Relaxed structures: CF on PbBi2Te4

In the stack, the two sheets are strained by up to about 3% to share a cell.

The stack (Bi8C26F26Pb4Te16), relaxed in r2SCAN+rVV10:
80
Lattice="9.0745 0 0 -4.5372 7.8587 0 0 0 31.8016" pbc="T T F"
Te 2.269 1.31 7.08
Te 6.806 1.31 7.08
Te 0 5.239 7.08
Te 4.537 5.239 7.08
Bi 0 2.62 8.711
Bi 4.537 2.62 8.711
Bi -2.269 6.549 8.711
Bi 2.269 6.549 8.711
Te 0 0 10.728
Te 4.537 0 10.728
Te -2.269 3.929 10.728
Te 2.269 3.93 10.728
Pb 2.269 1.31 12.667
Pb 6.806 1.31 12.667
Pb 0 5.239 12.667
Pb 4.537 5.239 12.667
Te -0.001 2.62 14.607
Te 4.538 2.62 14.607
Te -2.268 6.55 14.606
Te 2.269 6.548 14.606
Bi 0.001 0 16.626
Bi 4.537 -0.001 16.627
Bi -2.269 3.931 16.627
Bi 2.268 3.929 16.628
Te 2.268 1.307 18.26
Te 6.808 1.313 18.255
Te 0.001 5.239 18.262
Te 4.535 5.239 18.261
F 4.15 0.373 21.559
F 6.591 0.974 21.567
F -0.04 1.582 21.559
F 2.404 2.186 21.564
F 4.848 2.79 21.56
F -1.784 3.393 21.559
F 0.659 3.998 21.56
F 3.101 4.603 21.559
F 5.546 5.207 21.562
F -1.087 5.813 21.561
F 1.358 6.417 21.559
F 3.8 7.021 21.559
F -2.831 7.625 21.559
C 4.149 0.372 22.937
C 6.592 0.976 22.945
C -0.039 1.581 22.937
C 2.404 2.185 22.942
C 4.847 2.789 22.938
C -1.784 3.394 22.937
C 0.659 3.998 22.938
C 3.102 4.603 22.938
C 5.546 5.207 22.941
C -1.086 5.812 22.939
C 1.357 6.417 22.937
C 3.8 7.021 22.937
C -2.831 7.625 22.937
C 0.31 0.17 23.424
C 2.753 0.774 23.425
C 5.196 1.379 23.427
C 7.64 1.984 23.427
C 1.008 2.588 23.427
C 3.451 3.193 23.426
C 5.894 3.797 23.426
C -0.737 4.402 23.425
C 1.706 5.006 23.424
C 4.149 5.61 23.425
C -2.482 6.215 23.427
C -0.039 6.82 23.424
C 2.405 7.423 23.427
F 0.31 0.17 24.8
F 2.752 0.773 24.802
F 5.193 1.38 24.804
F 7.64 1.985 24.804
F 1.005 2.589 24.803
F 3.452 3.194 24.803
F 5.897 3.795 24.802
F -0.736 4.402 24.801
F 1.705 5.006 24.801
F 4.149 5.61 24.802
F -2.483 6.216 24.803
F -0.037 6.822 24.801
F 2.405 7.419 24.804
